Relaxed structures: amorphous SiO2/HfO2 with an oxide layer of 75% Nd and 25% Ta

Each slab has the added oxide between SiO2 below and HfO2 above. Learned potentials melted, quenched and relaxed it. DFT then relaxed only its middle, for up to 12 steps.

A slab (Hf24Nd6O110Si24Ta2), relaxed in r2SCAN:
166
Lattice="10.5 0 0 0 10.5 0 0 0 30" pbc="T T F"
O 7.008 1.477 5.489
O 7.602 4.289 5.522
O 7.91 9.407 5.575
O 3.692 1.853 5.689
O 8.846 6.849 5.748
O 3.615 4.779 5.79
O 2.352 7.379 5.865
O 5.194 10.15 5.893
O 0.074 8.82 6.098
Si 6.789 10.482 6.134
O 2.514 9.981 6.191
Si 7.038 2.917 6.259
Si 9.007 8.393 6.3
Si 3.836 0.393 6.443
Si 3.943 3.288 6.444
Si 7.943 5.652 6.395
Si 2.973 6.073 6.612
Si 1.629 8.667 6.586
O 6.534 6.389 6.707
O 5.534 3.272 6.8
O 8.116 2.613 7.425
O 1.665 5.462 7.363
O 4.109 6.675 7.618
O 2.869 3.189 7.674
O 8.678 5.124 7.759
O 6.96 10.434 7.754
O 8.649 8.45 7.899
O 3.984 0.674 8.049
O 0.127 3.354 7.977
Si 5.672 6.67 8.038
Si 1.584 4.051 8.142
O 1.655 8.47 8.212
Si 9.042 3.619 8.273
O 6.181 8.06 8.734
Si 7.398 9.168 8.675
O 5.913 5.393 9.006
O 6.045 1.781 9.376
Si 4.59 1.177 9.481
O 1.76 4.094 9.797
Si 1.438 8.386 9.786
O 8.687 3.53 9.858
O 9.347 0.981 10.073
O 3.852 2.565 10.162
O 0.43 9.603 10.212
O 7.836 9.577 10.168
O 0.763 6.996 10.303
Nd 6.088 3.735 10.398
O 2.854 8.477 10.504
O 4.388 0.045 10.608
Si 9.408 9.9 10.705
Si 8.846 2.263 10.886
Si 2.707 3.438 10.922
O 9.232 8.161 11.402
Si 3.996 9.168 11.402
Si 10.392 7.03 11.674
O 5.256 8.225 11.663
O 7.513 2.291 11.772
O 3.449 4.652 11.783
O 2.113 2.448 12.077
O 9.982 2.499 12.084
O 9.917 5.618 12.2
O 9.205 10.425 12.341
Nd 7.222 8.663 12.568
O 5.696 3.877 12.736
O 0.765 7.8 12.879
O 3.335 9.548 12.867
Si 9.68 1.304 13.159
Si 4.305 4.524 13.184
O 5.976 0.026 13.434
O 7.345 6.241 13.503
O 0.552 0.63 13.773
Ta 2.091 2.212 13.978
Nd 6.516 2.152 14.013
Nd 9.232 4.524 13.996
O 4.661 5.874 14.044
Ta 0.153 9.129 14.048
O 3.573 3.449 14.172
O 8.749 1.909 14.291
Si 6.109 6.511 14.449
O 8.947 8.833 14.45
Hf 4.412 9.963 14.459
O 0.774 3.221 14.671
O 5.979 8.15 14.682
O 2.874 0.788 14.951
O 0.976 8.77 15.626
O 7.059 3.83 15.65
O 9.937 5.762 15.704
O 5.289 1.04 15.781
O 6.473 6.258 16.084
O 4.279 8.96 16.273
Hf 6.261 8.3 16.833
Si 6.798 4.813 16.87
O 2.195 6.147 17.142
Si 5.191 0.853 17.35
Nd 2.346 9.135 17.301
Hf 0.261 5.883 17.358
O 5.41 4.728 17.808
O 7.973 7.988 17.817
O 6.213 10.148 17.821
O 8.075 4.873 17.911
O 3.718 0.525 18.059
O 5.728 2.088 18.261
O 5.221 7.337 18.255
Hf 3.533 5.969 18.578
O 0.159 7.562 18.602
O 0.094 4.341 18.726
O 9.149 0.663 18.891
O 3.191 3.981 19.114
O 2.957 7.828 19.164
Hf 5.251 3.657 19.535
Hf 8.683 7.792 19.632
O 1.684 9.883 19.672
Nd 7.109 0.76 19.797
Hf 8.604 4.512 19.826
Hf 3.35 0.545 20.046
O 1.799 1.898 20.011
O 7.34 6.311 20.034
Hf 0.084 0.688 20.096
O 7.128 3.229 20.089
Hf 1.407 3.908 20.183
O 1.952 5.857 20.191
Hf 5.692 7.645 20.157
O 7.197 8.98 20.249
Hf 1.3 7.741 20.276
O 4.747 5.803 20.486
O 4.577 2.093 20.623
O 9.951 2.663 20.645
O 9.814 6.061 20.629
O 4.59 9.483 20.613
O 10.013 9.197 20.664
O 8.386 0.638 22.238
O 3.136 0.656 22.238
O 3.136 4.15 22.232
O 8.386 4.139 22.232
O 8.386 7.642 22.236
O 3.136 7.658 22.235
O 0.415 0.649 22.434
O 5.665 0.647 22.431
O 0.415 4.146 22.433
O 5.665 4.147 22.427
O 5.665 7.65 22.43
O 0.413 7.651 22.435
Hf 4.55 2.397 22.717
Hf 9.801 2.396 22.719
Hf 4.553 5.898 22.713
Hf 9.803 5.896 22.718
Hf 4.549 9.399 22.72
Hf 9.799 9.399 22.722
Hf 7.135 0.642 23.822
Hf 1.886 0.651 23.825
Hf 1.891 4.149 23.82
Hf 7.138 4.141 23.817
Hf 7.136 7.642 23.82
Hf 1.888 7.652 23.822
O 0.74 2.401 24.25
O 3.183 2.405 24.193
O 5.989 2.395 24.245
O 8.43 2.39 24.19
O 0.746 5.901 24.245
O 3.186 5.902 24.186
O 5.992 5.895 24.241
O 8.435 5.886 24.191
O 3.181 9.403 24.195
O 5.988 9.395 24.248
O 8.43 9.387 24.196
O 0.738 9.404 24.251

A slab (Hf24Nd6O110Si24Ta2), relaxed in r2SCAN:
166
Lattice="10.5 0 0 0 10.5 0 0 0 29" pbc="T T F"
O 0.666 5.363 5.022
O 9.705 2.914 5.104
O 2.442 7.147 5.392
O 10.183 0.298 5.531
O 4.953 0.424 5.463
O 7.594 1.298 5.542
O 0.193 8.203 5.629
O 2.316 9.972 5.629
Si 10.303 4.247 5.838
Si 0.956 6.766 5.846
Si 9.18 1.547 5.881
O 4.221 5.457 5.871
O 5.508 2.968 5.998
Si 6.073 1.426 6.145
O 6.653 5.391 6.136
O 4.506 8.368 6.091
Si 0.749 9.684 6.094
Si 3.874 9.891 6.166
O 9.153 5.271 6.297
Si 3.725 6.947 6.328
Si 5.353 4.503 6.515
Si 7.882 5.614 7.141
O 0.578 3.699 7.159
O 0.909 6.389 7.445
O 9.308 1.839 7.479
O 6.154 0.969 7.711
O 0.769 9.697 7.728
O 3.804 10.355 7.73
O 7.91 7.113 7.792
O 3.369 6.848 7.924
O 5.13 4.514 8.136
Si 10.492 2.656 8.255
O 7.689 4.542 8.362
O 1.204 1.643 8.633
Si 2.011 6.292 8.631
Si 4.909 0.551 8.68
Si 0.887 0.098 9.058
Si 6.302 4.795 9.239
O 2.272 4.811 9.261
Si 8.176 7.012 9.425
O 4.608 1.912 9.512
O 9.905 3.4 9.512
O 9.975 0.046 9.848
O 9.378 5.978 9.858
O 6.745 6.264 9.934
O 1.588 7.209 9.924
O 4.908 9.951 9.909
O 2.105 10.064 9.944
O 8.29 8.482 10.037
O 5.816 4.024 10.555
Si 9.786 4.556 10.64
Si 3.453 9.856 10.776
Si 4.831 2.705 10.928
Si 2.335 4.503 10.879
Si 8.962 9.753 10.853
O 3.327 3.288 11.243
O 3.535 8.309 11.298
O 0.769 4.476 11.357
Si 2.333 7.251 11.388
O 7.87 0.221 11.519
O 8.623 4.029 11.612
O 2.974 5.794 11.63
O 3.623 0.295 12.021
O 9.909 9.163 12.012
O 5.716 2.067 12.103
Nd 7.172 5.759 12.443
O 9.316 6.58 12.45
O 1.353 7.635 12.645
Nd 5.712 10.136 12.645
Si 10.181 7.819 12.869
O 6.511 7.978 12.922
Nd 8.116 2.213 12.996
O 5.152 5.889 13.649
O 7.029 3.893 14.124
O 6.864 0.666 14.406
O 2.593 3.332 14.415
O 10.146 8.217 14.437
O 4.397 8.746 14.516
Ta 5.718 7.43 14.621
O 9.488 3.238 14.736
O 1.945 0.427 14.787
O 7.597 6.265 14.846
Nd 4.888 4.134 15.133
Nd 1.91 8.675 15.081
Si 2.42 1.889 15.21
O 7.34 8.732 15.415
Hf 1.109 4.572 15.518
O 9.976 5.671 15.468
O 2.441 6.107 15.488
Ta 8.259 4.482 15.632
Si 7.435 10.35 15.672
O 3.946 1.756 15.886
O 8.944 0.344 16.004
O 4.994 6.415 16.15
Hf 8.967 7.482 16.126
O 1.244 2.478 16.225
O 6.775 3.683 16.715
O 0.293 8.177 16.91
O 6.558 0.105 17.051
Hf 10.042 1.684 17.064
O 9.181 3.527 17.246
O 8.186 5.895 17.227
O 1.401 4.976 17.432
Hf 3.408 6.077 17.369
Hf 4.657 0.809 17.465
O 4.022 4.195 17.478
O 3.9 9.534 17.556
O 8.141 8.423 17.92
O 0.612 0.176 18.039
O 8.448 1.402 18.564
Hf 7.545 3.205 18.603
O 2.385 7.397 18.582
O 5.734 2.046 18.716
O 4.919 6.835 18.739
O 3.213 1.619 18.847
O 0.446 2.627 18.787
Hf 0.551 8.379 18.87
Hf 7.701 10.05 18.906
Hf 0.473 4.702 19.121
O 10.172 6.632 19.218
Hf 4.25 3.402 19.276
Nd 7.591 6.514 19.277
Hf 4.058 8.483 19.26
Hf 1.397 1.107 19.538
O 9.004 4.34 19.747
O 6.058 4.374 19.718
O 5.891 9.534 19.719
O 2.423 4.338 19.824
O 2.238 9.619 19.844
O 9.474 9.563 19.828
O 0.639 2.911 21.435
O 4.142 2.908 21.43
O 7.641 2.912 21.429
O 0.648 8.161 21.416
O 4.142 8.16 21.427
O 7.641 8.162 21.42
O 0.645 0.191 21.613
O 4.146 0.187 21.626
O 7.643 0.189 21.62
O 0.647 5.436 21.619
O 4.145 5.436 21.62
O 7.645 5.439 21.618
Hf 2.395 4.32 21.913
Hf 5.895 4.322 21.909
Hf 9.393 4.324 21.914
Hf 2.394 9.573 21.905
Hf 5.895 9.574 21.911
Hf 9.394 9.577 21.899
Hf 0.644 1.656 23.015
Hf 4.145 1.659 23.015
Hf 7.645 1.66 23.013
Hf 0.647 6.913 23.003
Hf 4.146 6.907 23.01
Hf 7.646 6.912 23.005
O 2.391 0.51 23.434
O 5.897 0.511 23.441
O 9.397 0.512 23.431
O 2.394 2.953 23.389
O 5.892 2.953 23.384
O 9.388 2.956 23.391
O 2.397 5.762 23.435
O 5.896 5.761 23.433
O 9.396 5.767 23.433
O 2.389 8.205 23.38
O 5.898 8.202 23.383
O 9.396 8.207 23.37

A slab (Hf24Nd6O110Si24Ta2), relaxed in r2SCAN:
166
Lattice="10.5 0 0 0 10.5 0 0 0 30" pbc="T T F"
O 9.567 7.525 5.378
O 6.724 8.22 5.357
O 1.742 6.793 5.834
O 4.538 7.1 5.878
Si 8.147 7.855 6.146
Si 5.357 8.448 6.295
Si 0.199 6.823 6.356
O 7.968 3.675 6.527
O 10.166 5.298 6.606
Si 3.17 6.574 6.606
O 4.016 9.436 6.637
O 6.979 1.038 6.819
O 5.403 3.307 6.807
O 3.407 5.007 6.858
O 8.493 9.266 6.928
O 7.877 6.436 6.991
Si 6.842 2.643 7.155
Si 8.683 5.002 7.212
Si 7.304 10.127 7.64
O 6.141 8.973 7.652
Si 4.506 4.257 7.773
O 0.11 7.643 7.758
O 3.148 7.397 8.011
Si 3.329 9.028 8.085
O 1.824 9.548 8.335
O 5.345 5.358 8.687
O 6.963 2.756 8.764
O 3.683 3.305 8.784
O 8.854 4.557 8.786
Si 0.592 8.653 8.922
O 7.638 0.006 9.166
O 9.391 1.949 9.412
O 4.172 9.455 9.401
O 10.077 9.801 9.405
Si 8.321 3.219 9.585
Si 9.056 0.436 9.883
Si 5.216 5.76 10.256
O 0.776 7.702 10.26
Si 3.88 3.1 10.396
O 4.285 7.078 10.635
O 8.657 7.908 10.649
O 6.703 6.188 10.695
Si 4.589 8.691 10.747
O 4.58 1.701 10.915
O 4.768 4.368 10.959
O 6.18 8.784 11.028
O 7.979 3.458 11.111
O 2.459 3.163 11.177
Si 7.225 7.582 11.301
Si 10.092 7.652 11.378
O 9.074 0.473 11.522
O 3.849 9.652 11.869
Si 4.348 0.712 12.258
O 9.896 6.381 12.359
O 10.398 8.886 12.404
Si 2.499 2.975 12.802
O 7.36 7.438 12.901
Si 9.689 10.306 12.91
O 5.765 0.635 13.013
Nd 7.163 2.52 12.951
O 3.113 1.458 13.055
O 1.045 3.249 13.408
O 3.54 4.04 13.446
O 2.907 6.704 13.557
O 0.346 0.257 13.902
O 7.217 4.894 13.895
Ta 8.674 6.186 13.886
O 8.391 10.216 13.862
O 9.106 2.4 13.995
Nd 2.005 8.776 14.101
Si 3.458 5.434 14.319
Si 10.351 3.299 14.479
Nd 6.588 9.124 14.6
O 4.269 9.392 14.608
O 9.772 4.829 14.771
O 4.979 5.669 14.938
O 8.553 7.448 15.092
O 5.963 3.107 15.185
Si 6.238 4.687 15.223
O 2.635 4.932 15.656
O 2.235 0.017 15.812
Si 3.815 10.215 15.943
Nd 9.54 0.694 16.003
O 0.291 2.777 15.953
O 1.705 7.583 16.031
O 4.534 1.173 16.087
O 7.204 10.48 16.491
O 7.011 5.103 16.576
O 8.171 2.536 16.755
Nd 2.431 2.275 16.908
Hf 6.267 1.929 16.952
Ta 1.856 6.063 17.041
O 0.11 5.631 17.248
O 4.229 9.241 17.157
Hf 9.014 4.398 17.297
O 9.484 9.423 17.554
O 2.354 4.244 18.169
O 1.005 1.065 18.34
O 5.721 3.267 18.423
O 3.563 1.229 18.633
O 8.368 5.88 18.559
Hf 7.656 9.793 18.569
O 6.04 0.675 18.688
O 2.601 6.766 18.656
Nd 6.167 5.502 18.875
O 6.097 8.364 18.88
O 9.446 3.581 18.954
Hf 4.318 9.809 19.032
Hf 0.213 9.874 19.109
O 8.951 0.688 19.236
O 2.318 9.547 19.527
O 8.408 8.415 19.923
O 0.423 8.004 19.994
Hf 2.24 4.428 20.133
Hf 2.265 1.338 20.249
Hf 9.318 6.677 20.207
Hf 5.537 2.033 20.252
Hf 9.36 2.248 20.354
O 0.951 2.906 20.485
O 3.668 3.025 20.508
Hf 2.427 7.597 20.462
O 7.374 2.695 20.601
O 4.333 8.378 20.594
O 0.595 5.631 20.813
O 3.647 5.769 20.83
O 6.984 10.207 20.809
O 0.406 0.421 20.891
O 4.128 0.486 20.909
O 7.309 6.198 20.851
Hf 6.387 8.278 20.905
O 2.179 1.683 22.494
O 5.691 1.684 22.491
O 9.184 1.69 22.491
O 2.188 6.933 22.486
O 5.683 6.935 22.489
O 9.183 6.938 22.486
O 2.185 4.403 22.682
O 5.684 4.405 22.679
O 9.184 4.41 22.686
O 2.182 9.655 22.683
O 5.683 9.657 22.688
O 9.183 9.661 22.682
Hf 0.433 0.275 22.975
Hf 3.933 0.27 22.974
Hf 7.433 0.276 22.976
Hf 0.435 5.522 22.969
Hf 3.934 5.521 22.969
Hf 7.433 5.524 22.969
Hf 2.183 2.936 24.077
Hf 5.685 2.938 24.073
Hf 9.184 2.937 24.078
Hf 2.182 8.183 24.072
Hf 5.682 8.184 24.075
Hf 9.182 8.188 24.071
O 3.936 1.641 24.444
O 0.435 6.891 24.44
O 3.934 6.889 24.444
O 7.432 6.892 24.443
O 0.431 1.642 24.452
O 7.437 1.643 24.451
O 0.435 4.085 24.501
O 3.934 4.083 24.499
O 7.431 4.086 24.498
O 0.431 9.333 24.499
O 3.93 9.331 24.502
O 7.433 9.334 24.501

A slab (Hf24Nd6O110Si24Ta2), relaxed in r2SCAN:
166
Lattice="10.5 0 0 0 10.5 0 0 0 30" pbc="T T F"
O 8.241 4.316 5.397
O 5.349 4.508 5.529
O 0.232 5.026 5.516
O 10.277 2.437 5.918
O 2.716 5.594 5.93
O 0.695 7.567 5.986
Si 9.689 3.949 6.102
Si 6.854 4.629 6.211
O 0.072 10.287 6.165
Si 1.188 6.043 6.333
O 2.595 9.152 6.345
O 8.18 1.117 6.358
Si 3.985 4.705 6.455
O 5.634 1.477 6.578
Si 9.772 1.103 6.716
O 3.477 3.138 6.693
O 6.851 6.189 6.721
Si 0.996 9.025 6.653
O 5.046 8.304 7.158
Si 7.044 1.832 7.273
Si 4.295 1.884 7.39
O 6.988 3.467 7.363
Si 3.743 9.258 7.494
O 3.729 0.395 7.708
O 9.613 4.097 7.729
O 4.532 5.652 7.705
Si 5.669 6.847 7.66
O 0.929 5.877 7.944
O 0.747 9.041 8.263
O 9.845 1.242 8.368
O 7.288 1.22 8.769
O 4.702 2.615 8.775
Si 10.188 5.199 8.768
O 3.22 8.6 8.887
O 8.946 6.193 9.052
O 6.398 7.083 9.085
Si 8.722 1.21 9.528
Si 1.738 8.513 9.479
O 6.258 4.633 9.741
Si 7.337 5.926 9.739
Si 4.823 3.76 10.007
O 0.577 4.683 10.052
O 3.384 4.718 10.104
O 1.709 7.011 10.09
O 8.944 2.504 10.507
Si 1.972 5.449 10.537
O 8.701 10.397 10.488
O 1.631 9.588 10.673
O 7.655 6.189 11.275
O 4.933 3.038 11.438
Si 8.097 10.236 11.99
Si 8.734 2.543 12.119
O 1.86 5.584 12.183
Si 1.912 9.401 12.253
O 7.577 1.336 12.37
O 7.021 9.162 12.37
O 8.263 3.982 12.627
O 3.495 9.251 12.615
Si 8.254 5.625 12.654
O 9.789 6.137 12.749
O 1.061 8.102 12.664
O 1.362 0.243 12.965
O 10 2.024 12.97
Si 0.828 6.558 13.01
O 9.315 9.979 13.047
Nd 5.398 1.807 13.316
Si 10.414 0.568 13.592
O 7.28 6.149 13.82
Si 4.076 9.157 14.159
O 5.306 10.187 14.354
Nd 7.18 8.445 14.53
O 6.119 3.355 14.599
Nd 5.028 5.319 14.63
O 1.111 6.503 14.606
O 4.726 7.721 14.599
O 2.728 9.376 15.029
O 10.395 0.43 15.164
O 0.3 4.074 15.374
Si 0.159 5.667 15.678
O 2.933 1.756 15.826
O 3.179 4.9 15.771
O 9.155 6.134 15.771
O 8.301 1.976 16.149
Nd 7.863 4.228 16.136
O 8.14 9.634 16.267
Hf 1.954 3.446 16.417
O 6.037 5.58 16.611
Nd 2.89 7.301 16.648
Ta 2.42 0.064 16.684
Ta 9.236 0.596 16.765
O 1.024 9.29 17.017
O 0.588 1.887 17.076
O 1.008 5.863 17.05
O 3.833 9.511 17.233
O 2.109 3.751 18.433
O 7.372 3.922 18.443
O 7.486 0.793 18.451
O 4.546 7.159 18.46
Nd 6.028 9.296 18.452
O 2.103 0.491 18.643
O 7.26 7.318 18.572
O 9.951 0.341 18.683
O 4.828 3.914 18.75
O 4.811 0.805 18.77
O 10.09 3.983 18.829
Hf 6.027 5.706 18.774
O 2.011 7.461 18.784
O 10.019 7.461 18.904
Hf 0.785 2.205 19.1
Hf 6.097 2.293 19.116
Hf 0.71 5.748 19.111
Hf 0.779 9.128 19.127
Hf 3.445 3.934 20.233
Hf 3.481 7.452 20.243
Hf 8.483 7.457 20.222
Hf 3.485 0.454 20.263
Hf 8.574 0.456 20.27
Hf 8.618 3.994 20.257
O 7.49 9.264 20.303
O 2.236 5.593 20.405
O 7.428 5.634 20.389
O 2.284 2.214 20.482
O 2.253 9.248 20.494
O 7.467 2.268 20.579
O 4.774 5.75 20.647
O 4.744 9.163 20.565
O 9.995 2.142 20.68
O 9.945 5.698 20.74
O 9.992 9.303 20.731
O 4.804 2.272 20.768
O 3.607 0.465 22.371
O 8.857 0.468 22.374
O 3.609 3.972 22.373
O 8.859 3.965 22.373
O 3.608 7.467 22.372
O 8.858 7.469 22.372
O 0.885 0.465 22.569
O 6.138 0.468 22.569
O 0.889 3.966 22.569
O 6.137 3.967 22.57
O 0.887 7.463 22.569
O 6.137 7.468 22.568
Hf 5.025 2.216 22.853
Hf 10.274 2.217 22.855
Hf 5.023 5.718 22.856
Hf 10.274 5.714 22.856
Hf 5.023 9.218 22.855
Hf 10.273 9.214 22.855
Hf 2.36 0.464 23.956
Hf 7.611 0.467 23.96
Hf 2.361 3.966 23.959
Hf 7.611 3.966 23.959
Hf 2.361 7.464 23.959
Hf 7.609 7.467 23.958
O 3.657 2.218 24.324
O 8.908 2.22 24.331
O 3.657 5.72 24.331
O 8.905 5.717 24.327
O 3.658 9.216 24.329
O 8.909 9.217 24.331
O 1.216 2.216 24.382
O 6.465 2.216 24.384
O 1.214 5.714 24.385
O 6.464 5.718 24.383
O 1.216 9.214 24.379
O 6.466 9.219 24.382

A slab (Hf24Nd6O110Si24Ta2), relaxed in r2SCAN:
166
Lattice="10.5 0 0 0 10.5 0 0 0 30" pbc="T T F"
O 6.974 1.133 5.415
O 1.548 0.157 5.639
O 4.211 0.313 5.595
O 9.504 0.503 5.605
O 8.792 3.213 5.604
Si 8.408 1.641 6.003
O 10.424 8.464 6.133
Si 5.689 0.572 6.265
Si 2.854 0.858 6.311
O 9.564 5.928 6.253
Si 0.152 10.073 6.298
O 3.076 2.492 6.386
Si 8.686 4.574 6.55
O 7.142 5.053 6.531
O 6.045 9.573 6.76
Si 9.586 7.378 7.03
O 4.683 4.481 7.148
O 8.088 7.968 7.129
O 5.433 1.809 7.302
Si 4.251 2.934 7.448
O 8.391 1.663 7.638
Si 5.97 5.375 7.595
O 5.741 6.997 7.674
Si 6.633 8.383 7.672
O 2.651 0.529 7.921
O 0.215 10.229 7.934
O 0.504 2.255 7.976
O 9.149 4.119 8.044
Si 9.465 2.589 8.44
Si 1.196 0.878 8.555
O 10.138 7.206 8.563
O 3.826 2.789 8.987
O 6.43 4.784 9.031
O 6.766 9.087 9.114
O 2.199 6.425 9.454
Si 0.636 6.852 9.749
O 5.858 1.052 9.793
O 9.314 2.305 10.018
O 1.123 1.073 10.17
Si 4.719 2.135 10.242
Si 6.341 10.08 10.318
O 4.618 5.855 10.515
Si 5.894 4.854 10.559
O 0.065 5.577 10.612
O 0.75 8.23 10.61
Si 3.071 6.054 10.801
O 5.431 3.374 10.987
Si 10.46 1.807 11.057
O 5.044 9.559 11.183
O 7.677 10.112 11.207
O 3.799 1.377 11.345
O 2.394 4.724 11.477
O 7.003 5.345 11.604
Si 0.805 4.729 11.796
O 0.323 3.172 11.909
O 2.827 7.246 11.875
Si 1.684 8.395 11.927
O 2.442 9.799 12.017
Si 3.945 10.41 12.032
O 9.879 0.798 12.158
Si 8.348 0.248 12.544
O 8.799 6.889 12.634
Si 7.299 6.27 12.937
O 7.458 1.476 13.036
O 0.411 5.468 13.195
O 6.24 7.417 13.184
O 0.672 8.161 13.173
Si 10.131 6.913 13.534
O 4.433 10.415 13.587
O 8.576 9.652 13.696
Nd 8.46 3.235 14.004
O 7.428 5.269 14.212
Nd 6.525 8.973 14.701
Si 3.734 0.145 15.101
O 9.919 7.129 15.089
O 2.276 9.93 15.228
Nd 10.348 9.823 15.406
O 9.28 1.708 15.542
O 3.885 1.633 15.57
O 6.872 2.835 15.839
O 9.656 4.332 15.796
O 4.543 9.538 16.038
O 7.291 7.693 16.414
O 8.134 10.181 16.385
O 1.822 3.866 16.494
Nd 7.646 5.428 16.628
Nd 0.836 6.03 16.606
O 3.299 6.942 16.56
Hf 0.158 2.843 16.791
O 0.994 8.408 16.849
Ta 7.732 1.609 16.897
Ta 2.818 8.716 16.997
O 0.672 0.871 17.076
O 5.352 5.122 17.126
Nd 4.03 3.148 17.245
Hf 7.483 9.028 17.943
O 6.546 0.474 18.04
O 8.718 2.696 18.019
O 9.623 5.838 18.128
Hf 4.432 6.266 18.435
O 2.787 10.043 18.433
O 5.778 7.995 18.54
O 9.201 8.457 18.747
O 5.952 2.782 18.847
O 0.542 2.973 18.759
O 2.865 7.652 18.779
Hf 1.261 0.873 19.007
O 2.844 2.131 19.056
O 3.246 4.791 19.098
O 9.664 0.704 19.616
O 5.841 5.73 19.876
Hf 5.983 0.91 20.021
Hf 9.603 6.071 20.082
Hf 9.529 2.771 20.196
O 8.251 4.434 20.245
O 7.344 9.682 20.152
Hf 2.17 3.595 20.3
Hf 2.925 8.911 20.339
O 1.129 9.859 20.42
O 4.707 9.861 20.41
Hf 6.289 3.884 20.451
O 0.431 4.632 20.543
Hf 6.1 7.993 20.516
Hf 9.626 9.314 20.469
O 0.402 7.445 20.82
O 7.596 2.016 20.877
O 7.984 7.237 20.915
O 0.882 2.046 20.963
O 4.696 2.259 20.957
O 4.209 7.366 20.957
O 2.565 3.382 22.542
O 6.076 3.38 22.544
O 9.572 3.382 22.545
O 2.568 8.629 22.537
O 6.076 8.629 22.538
O 9.571 8.63 22.538
O 2.567 0.853 22.736
O 6.072 0.852 22.734
O 9.569 0.853 22.739
O 2.571 6.102 22.737
O 6.069 6.1 22.733
O 9.568 6.101 22.737
Hf 0.818 1.969 23.028
Hf 4.319 1.966 23.021
Hf 7.821 1.97 23.026
Hf 0.818 7.216 23.019
Hf 4.32 7.216 23.022
Hf 7.819 7.218 23.02
Hf 2.568 4.63 24.128
Hf 6.069 4.632 24.128
Hf 9.568 4.631 24.13
Hf 2.568 9.877 24.123
Hf 6.071 9.881 24.123
Hf 9.569 9.878 24.125
O 4.32 0.525 24.546
O 0.821 3.334 24.504
O 4.316 3.335 24.492
O 7.824 3.336 24.503
O 0.821 8.581 24.494
O 4.32 8.584 24.492
O 7.822 8.584 24.495
O 0.818 0.524 24.554
O 7.819 0.527 24.553
O 0.818 5.777 24.551
O 4.321 5.778 24.554
O 7.815 5.779 24.551
